Relaxed crystal structures

Fe2NiGa (P4/nmm), relaxed in r2SCAN:
{"group": "P4/nmm", "origin": 2, "cell": {"a": 4.032, "c": 5.767}, "sites": [["Ni", "2a", 0.75, 0.25, 0], ["Fe", "2b", 0.75, 0.25, 0.5], ["Ga", "2c", 0.25, 0.25, 0.2413], ["Fe", "2c", 0.25, 0.25, 0.742]]}

PaFe4Ni8 (I4/mmm), relaxed in r2SCAN:
{"group": "I4/mmm", "cell": {"a": 8.225, "c": 4.665}, "sites": [["Pa", "2a", 0, 0, 0], ["Ni", "8f", 0.25, 0.25, 0.25], ["Fe", "8i", 0.3602, 0, 0], ["Ni", "8j", 0.2815, 0.5, 0]]}

ThFe6Ni6 (P4/nmm), relaxed in r2SCAN:
{"group": "P4/nmm", "origin": 2, "cell": {"a": 8.38, "c": 4.732}, "sites": [["Th", "2c", 0.25, 0.25, 0.2779], ["Fe", "4d", 0, 0, 0], ["Ni", "4e", 0, 0, 0.5], ["Fe", "8i", 0.25, 0.6115, 0.2646], ["Ni", "8i", 0.25, 0.474, 0.7642]]}

ThFe4Ni8 (I4/mmm), relaxed in r2SCAN:
{"group": "I4/mmm", "cell": {"a": 8.311, "c": 4.686}, "sites": [["Th", "2a", 0, 0, 0], ["Ni", "8f", 0.25, 0.25, 0.25], ["Fe", "8i", 0.361, 0, 0], ["Ni", "8j", 0.2734, 0.5, 0]]}
